Relaxed structures from a DFT study of the aqueous equilibrium [Cu(H2PO4)(H2O)4]⁺ ⇌ [Cu(HPO4)(H2O)4] + H⁺; ligand, in any protonation state: phosphate

They can include metastable forms and fragments. Learned potentials proposed many of the starting structures.

A dissolved species with 12 outer waters (1 Cu, 33 H, 20 O and 1 P atoms, doublet), relaxed in B3LYP-D4 in a continuum of water:
55
pbc="F F F"
Cu 0.506 1.83 0.056
O 1.953 0.607 -0.706
P 1.427 -0.616 0.073
O 0.095 -0.066 0.675
O 2.451 -0.84 1.27
O 1.254 -1.891 -0.712
O 2.006 2.085 2.061
O -0.88 2.806 1.125
O 1.256 3.508 -0.772
O -1.04 1.729 -1.826
H 2.138 -1.538 1.94
H 1.336 2.109 2.775
H 2.382 1.189 2.105
H -0.79 2.58 2.088
H -1.79 2.532 0.846
H 0.748 4.293 -0.514
H 1.183 3.449 -1.767
H -0.594 2.261 -2.516
H -1.272 0.874 -2.256
O -2.377 -0.852 -0.056
H -2.882 -0.018 0.037
H -1.452 -0.59 0.183
O 0.132 -3.893 0.926
H -0.808 -3.648 1.096
H 0.452 -3.238 0.269
O -3.114 1.889 -0.091
H -2.542 1.971 -0.891
H -3.907 2.42 -0.266
O 0.891 3.014 -3.368
H 1.377 2.159 -3.539
H 1.081 3.604 -4.112
O 2.146 0.646 -3.424
H 1.576 -0.137 -3.608
H 2.178 0.643 -2.437
O -0.575 -0.614 3.238
H -0.385 -0.437 2.281
H -1.465 -0.998 3.256
O -2.511 -3.14 1.428
H -2.625 -2.914 2.363
H -2.568 -2.277 0.947
O 0.599 -1.681 -3.395
H 0.881 -1.82 -2.462
H -0.334 -1.392 -3.296
O 1.438 -2.569 2.953
H 0.981 -3.154 2.295
H 0.722 -1.97 3.26
O 3.29 -3.753 -0.795
H 3.161 -4.285 0.004
H 2.576 -3.075 -0.754
O -0.311 2.056 3.647
H -0.631 2.438 4.477
H -0.498 1.084 3.684
O -1.928 -0.73 -2.741
H -2.189 -0.911 -1.801
H -2.75 -0.728 -3.253

A dissolved species with 12 outer waters (1 Cu, 35 H, 21 O and 1 P atoms, doublet), relaxed in B3LYP-D4 in a continuum of water:
58
pbc="F F F"
Cu -0.934 -0.33 -0.139
O 0.266 1.217 -0.191
P 1.728 1.179 0.32
O 2.393 2.561 -0.156
O 1.771 1.164 1.839
O 2.494 0.035 -0.346
O -2.018 0.259 -2.282
O 0.456 -1.487 -1.075
O -2.409 0.79 0.739
O -0.06 -0.98 2.062
O -2.182 -1.904 0.005
H 2.712 2.48 -1.094
H -2.969 0.306 -2.041
H -1.696 1.187 -2.377
H 1.32 -1.016 -0.908
H 0.307 -1.446 -2.051
H -2.471 0.546 1.698
H -2.186 1.764 0.749
H 0.661 -0.324 2.176
H 0.373 -1.866 2.045
H -1.7 -2.784 0.02
H -2.808 -1.943 -0.736
O -0.18 -1.053 -3.689
H -0.421 -1.736 -4.332
H -1.027 -0.671 -3.344
O -0.586 2.614 -2.372
H -0.002 2.293 -3.093
H -0.194 2.222 -1.556
O 3.573 -0.22 3.311
H 2.918 0.326 2.803
H 3.105 -0.488 4.115
O 3.269 1.611 -2.562
H 2.531 1.53 -3.209
H 3.173 0.818 -1.993
O -2.075 0.184 3.342
H -2.635 -0.298 3.969
H -1.359 -0.438 3.054
O -1.727 3.371 1.026
H -1.179 3.152 1.825
H -2.454 3.918 1.359
O 3.452 -2.013 1.167
H 3.12 -1.299 0.566
H 3.6 -1.524 2.008
O -0.276 2.442 3.139
H 0.477 1.986 2.686
H -0.889 1.722 3.385
O -0.865 -4.195 0.209
H -0.539 -4.517 -0.645
H -0.053 -3.953 0.719
O 1.229 -3.382 1.776
H 1.422 -3.925 2.554
H 2.093 -2.947 1.522
O -4.483 0.264 -1.016
H -5.083 1.018 -1.116
H -3.892 0.499 -0.264
O 1.083 1.33 -4.241
H 0.677 0.432 -4.173
H 1.145 1.525 -5.188

A dissolved species (1 Cu, 12 H, 9 O and 1 P atoms, charge +1, doublet), relaxed in B3LYP-D4 in a continuum of water:
23
pbc="F F F"
Cu -0.579 -0.531 0.014
O 1.352 -0.238 0.236
P 2.004 1.09 0.571
O 3.538 0.851 0.921
O 1.396 1.883 1.679
O 1.983 1.893 -0.822
O -1.041 0.746 1.534
O -2.543 -0.88 -0.351
O -0.765 1.234 -1.578
O -0.125 -1.895 -1.444
O -0.61 -2.294 1.545
H -3.023 -0.077 -0.619
H -0.236 1.295 1.736
H -0.903 -3.139 1.167
H 0.125 1.633 -1.592
H 0.726 -1.695 -1.868
H -0.776 -1.931 -2.165
H 4.038 0.342 0.258
H -1.195 -2.149 2.305
H -3.018 -1.219 0.427
H -1.741 1.373 1.29
H 2.294 2.814 -0.768
H -0.9 0.895 -2.476

A dissolved species (1 Cu, 10 H, 8 O and 1 P atoms, charge +1, doublet), relaxed in B3LYP-D4 in a continuum of water:
20
pbc="F F F"
Cu -0.97 0.467 0.057
O -0.25 -1.18 -0.703
P 1.138 -1.302 -1.314
O 1.276 -2.716 -2.025
O 1.528 -0.248 -2.294
O 2.113 -1.336 -0.039
O -2.12 -0.689 1.252
O -2.042 2.049 0.665
O -0.27 1.567 -1.475
O 0.788 0.812 1.458
H -2.317 -0.327 2.133
H 0.567 0.684 2.393
H 0.469 1.061 -1.915
H -2.225 2.075 1.62
H 1.441 0.117 1.252
H 1.071 -3.488 -1.468
H -1.647 2.911 0.45
H -1.717 -1.56 1.405
H 0.105 2.421 -1.202
H 3.063 -1.318 -0.25

A dissolved species (1 Cu, 8 H, 7 O and 1 P atoms, charge +1, doublet), relaxed in B3LYP-D4 in a continuum of water:
17
pbc="F F F"
Cu 0.243 0.134 0.995
O 0.339 0.245 -0.917
P -0.449 -0.454 -2.023
O -0.874 0.649 -3.093
O -1.591 -1.294 -1.554
O 0.517 -1.367 -2.889
O -1.268 -1.128 1.02
O 1.817 1.352 1.06
O 0.251 0.132 2.981
H -0.579 -0.143 3.409
H 2.476 1.172 1.754
H -1.57 -1.279 0.07
H 2.304 1.377 0.217
H -1.402 1.383 -2.732
H 0.51 0.969 3.405
H -2.038 -0.821 1.53
H 1.315 -0.926 -3.231

A dissolved species (1 Cu, 12 H, 9 O and 1 P atoms, charge +1, doublet), relaxed in B3LYP-D4 in a continuum of water:
23
pbc="F F F"
Cu -0.662 -0.451 0.01
O 1.268 -0.249 0.318
P 1.97 1.068 0.616
O 3.446 0.746 1.117
O 1.315 1.973 1.6
O 2.123 1.893 -0.753
O -1.127 0.867 1.494
O -2.623 -0.737 -0.423
O -0.763 1.324 -1.576
O -0.212 -1.841 -1.424
O -0.924 -2.194 1.55
H -3.117 0.092 -0.543
H -0.318 1.421 1.671
H -0.383 -2.968 1.329
H 0.109 1.754 -1.586
H 0.672 -1.689 -1.798
H -0.823 -1.832 -2.181
H 3.937 0.093 0.588
H -0.631 -1.936 2.438
H -3.085 -1.217 0.285
H -1.827 1.488 1.232
H 2.538 1.401 -1.484
H -0.884 0.993 -2.48

A dissolved species (1 Cu, 8 H, 7 O and 1 P atoms, charge +1, doublet), relaxed in B3LYP-D4 in a continuum of water:
17
pbc="F F F"
Cu 0.29 1.058 -0.015
O 0.767 -0.599 -0.846
P 0.168 -1.996 -0.812
O -1.388 -1.732 -1.149
O 0.765 -3.019 -1.699
O 0.2 -2.424 0.728
O -1.628 0.861 -0.456
O 2.225 1.363 0.321
O -0.081 2.848 0.744
H -1.962 -2.518 -1.188
H 0.05 -3.372 0.89
H -2.247 1.094 0.258
H -1.828 -0.071 -0.717
H 2.476 1.826 1.139
H 2.733 0.533 0.306
H -1.004 3.033 0.992
H 0.464 3.115 1.505

A dissolved species (1 Cu, 12 H, 9 O and 1 P atoms, charge +1, doublet), relaxed in B3LYP-D4 in a continuum of water:
23
pbc="F F F"
Cu 0.204 0.176 -0.642
O -0.41 -1.158 0.653
P -0.318 -0.963 2.165
O -1.455 0.063 2.604
O 1.035 -0.56 2.662
O -0.739 -2.305 2.902
O 1.843 0.68 0.447
O 1.418 -1.406 -1.83
O -1.539 -0.099 -1.668
O -1.046 1.899 0.679
O 0.712 1.59 -1.997
H 0.663 1.298 -2.924
H -1.983 -0.907 -1.359
H 1.281 -1.395 -2.79
H 2.649 0.305 0.055
H -1.802 2.236 0.172
H -1.456 0.853 1.996
H 1.182 -2.307 -1.558
H 1.618 1.922 -1.878
H -1.444 -0.203 -2.63
H 1.743 0.25 1.344
H -0.541 2.686 0.937
H -1.615 -2.655 2.66

A dissolved species (1 Cu, 10 H, 8 O and 1 P atoms, charge +1, doublet), relaxed in B3LYP-D4 in a continuum of water:
20
pbc="F F F"
Cu -0.487 -0.315 0.8
O -0.84 -0.586 -1.092
P 0.285 -0.654 -2.129
O 1.335 -1.678 -1.837
O 0.887 0.812 -2.294
O -0.329 -0.96 -3.559
O -2.117 0.869 0.882
O -0.409 -0.245 2.796
O 0.938 -1.724 0.803
O 0.941 1.491 0.344
H 0.452 -0.484 3.18
H 1.72 -1.503 1.337
H -2.614 0.84 0.047
H 1.815 1.453 0.764
H -1.01 -0.334 -3.864
H 0.568 2.349 0.605
H 1.007 1.244 -1.408
H -0.641 0.617 3.182
H -2.758 0.653 1.582
H 1.256 -1.845 -0.138

A dissolved species (1 Cu, 12 H, 9 O and 1 P atoms, charge +1, doublet), relaxed in B3LYP-D4 in a continuum of water:
23
pbc="F F F"
Cu 0.24 0.104 -0.712
O -0.435 -1.225 0.566
P -0.45 -0.974 2.069
O -1.643 0.027 2.412
O 0.848 -0.491 2.643
O -0.938 -2.343 2.713
O 1.848 0.588 0.429
O 1.461 -1.504 -1.848
O -1.467 -0.141 -1.796
O -0.994 1.871 0.552
O 0.849 1.448 -2.097
H 1.502 2.078 -1.746
H -1.985 -0.879 -1.431
H 1.367 -1.468 -2.813
H 2.651 0.143 0.11
H -1.696 2.281 0.02
H -1.566 0.842 1.847
H 1.185 -2.403 -1.607
H 0.127 1.994 -2.452
H -1.319 -0.364 -2.731
H 1.669 0.218 1.341
H -0.441 2.609 0.855
H -0.815 -2.41 3.675

A dissolved species (1 Cu, 10 H, 8 O and 1 P atoms, charge +1, doublet), relaxed in B3LYP-D4 in a continuum of water:
20
pbc="F F F"
Cu -0.442 -0.256 0.805
O -0.803 -0.517 -1.087
P 0.318 -0.611 -2.126
O 1.358 -1.641 -1.824
O 0.936 0.846 -2.31
O -0.305 -0.926 -3.55
O -2.051 0.956 0.893
O -0.391 -0.244 2.802
O 1.07 -1.585 0.825
O 1.002 1.523 0.339
H 0.483 -0.449 3.178
H 0.835 -2.429 1.246
H -2.548 0.938 0.056
H 1.874 1.476 0.764
H -0.984 -0.3 -3.857
H 0.64 2.388 0.59
H 1.069 1.281 -1.428
H -0.669 0.591 3.219
H -2.695 0.748 1.592
H 1.304 -1.792 -0.125

A dissolved species with 12 outer waters (1 Cu, 36 H, 21 O and 1 P atoms, charge +1, doublet), relaxed in B3LYP-D4 in a continuum of water:
59
pbc="F F F"
Cu 0.224 0.195 -0.166
O 0.091 -1.332 1.133
P 0.074 -1.092 2.645
O -1.314 -0.427 3.039
O 1.224 -0.232 3.114
O 0.038 -2.503 3.323
O 1.891 0.864 0.794
O 1.519 -1.206 -1.675
O -1.455 -0.392 -1.092
O -1.275 1.521 1.326
O 0.355 1.781 -1.426
H 0.775 2.557 -0.98
H -1.663 -1.331 -0.885
H 1.552 -0.699 -2.515
H 2.679 0.357 0.44
H -2.072 1.76 0.789
H -1.455 0.395 2.466
H 1.064 -2.053 -1.893
H -0.517 2.08 -1.798
H -1.404 -0.321 -2.086
H 1.787 0.563 1.741
H -0.909 2.377 1.661
H 0.199 -2.529 4.334
O -1.352 -0.108 -3.761
H -1.478 -1.035 -4.087
H -0.41 0.108 -3.94
O 1.322 0.626 -3.733
H 1.944 1.05 -4.343
H 1.156 1.264 -3.004
O 3.753 -0.711 -0.258
H 4.425 -0.298 -0.82
H 3.05 -1.034 -0.877
O 0.066 -3.483 -2.295
H 0.507 -4.345 -2.287
H -0.544 -3.48 -1.516
O -0.166 3.875 2.178
H -0.746 4.635 2.02
H 0.525 3.926 1.477
O -3.407 2.258 -0.217
H -4.098 1.58 -0.252
H -3.008 2.264 -1.118
O 1.946 -0.246 5.725
H 1.698 -0.151 4.77
H 1.555 0.522 6.167
O -2.017 2.326 -2.607
H -2.007 1.527 -3.177
H -2.096 3.084 -3.206
O 0.522 -2.547 5.856
H -0.281 -2.441 6.391
H 1.026 -1.697 5.962
O -1.462 -2.741 -4.468
H -0.937 -3.096 -3.71
H -2.328 -3.17 -4.4
O -1.55 -2.981 -0.194
H -0.968 -2.548 0.478
H -2.239 -3.459 0.291
O 1.693 3.508 0.187
H 2.027 2.647 0.528
H 2.471 4.034 -0.053

A dissolved species (1 Cu, 9 H, 8 O and 1 P atoms, doublet), relaxed in B3LYP-D4 in a continuum of water:
19
pbc="F F F"
Cu -0.198 -0.524 0.722
O -1.184 0.832 -0.229
P -0.422 1.833 -1.151
O -1.563 2.827 -1.729
O 0.567 2.641 -0.321
O 0.157 1.143 -2.365
O 0.599 -1.903 1.954
O -1.793 -1.775 0.485
O 1.07 0.851 1.484
O 0.932 -1.175 -1.163
H -1.955 3.4 -1.049
H 1.546 -1.78 2.133
H 0.506 -2.822 1.65
H -2.343 -1.478 -0.259
H -1.567 -2.701 0.292
H 1.998 0.565 1.483
H 1.006 1.644 0.852
H 0.75 -0.39 -1.745
H 1.893 -1.189 -1.044

A dissolved species (1 Cu, 7 H, 7 O and 1 P atoms, doublet), relaxed in B3LYP-D4 in a continuum of water:
16
pbc="F F F"
Cu -0.591 -0.253 0.441
O 0.549 1.24 1.122
P 0.081 2.182 -0.026
O -1.088 1.364 -0.633
O -0.17 3.602 0.348
O 1.209 2.105 -1.196
O -2.125 -1.407 -0.168
O -0.113 -1.572 1.889
O 0.956 -0.922 -1.172
H -0.123 -2.507 1.623
H 1.383 -0.081 -1.415
H -2.428 -1.189 -1.066
H 1.973 2.685 -1.04
H -1.949 -2.363 -0.176
H 1.671 -1.466 -0.805
H 0.766 -1.417 2.274

A dissolved species (1 Cu, 5 H, 6 O and 1 P atoms, doublet), relaxed in B3LYP-D4 in a continuum of water:
13
pbc="F F F"
Cu 0.398 0.029 0.373
O -0.074 -1.324 -0.975
P -1.592 -1.262 -0.617
O -2.378 -0.612 -1.866
O -2.275 -2.551 -0.331
O -1.549 -0.21 0.536
O 2.361 0.019 0.032
O 0.595 1.328 1.868
H -2.017 0.243 -2.157
H 2.821 0.872 0.11
H 2.608 -0.344 -0.836
H -0.211 1.832 2.073
H 1.312 1.981 1.791

A dissolved species (1 Cu, 9 H, 8 O and 1 P atoms, doublet), relaxed in B3LYP-D4 in a continuum of water:
19
pbc="F F F"
Cu -0.224 -0.475 0.778
O -1.134 0.935 -0.169
P -0.312 1.895 -1.086
O -1.366 3.028 -1.565
O 0.723 2.647 -0.267
O 0.219 1.157 -2.298
O 0.493 -1.887 2.021
O -1.865 -1.655 0.504
O 1.107 0.834 1.555
O 0.903 -1.175 -1.091
H -2.014 2.704 -2.213
H 1.445 -1.809 2.204
H 0.358 -2.802 1.72
H -2.387 -1.331 -0.249
H -1.671 -2.588 0.309
H 2.017 0.494 1.561
H 1.095 1.628 0.923
H 0.75 -0.383 -1.674
H 1.863 -1.216 -0.961

A dissolved species (1 Cu, 7 H, 7 O and 1 P atoms, doublet), relaxed in B3LYP-D4 in a continuum of water:
16
pbc="F F F"
Cu 0.422 -0.24 0.65
O 0.441 0.495 -1.103
P -0.674 0.419 -2.195
O -1.812 1.498 -1.737
O -1.407 -0.913 -2.116
O -0.126 0.82 -3.532
O -0.727 -1.765 0.158
O 0.471 -0.914 2.529
O 1.584 1.297 1.216
H 1.956 1.746 0.437
H -1.112 -1.528 -0.772
H 0.398 -1.879 2.622
H 2.336 1.094 1.799
H -1.506 2.417 -1.792
H 1.233 -0.647 3.073
H -1.476 -1.902 0.762
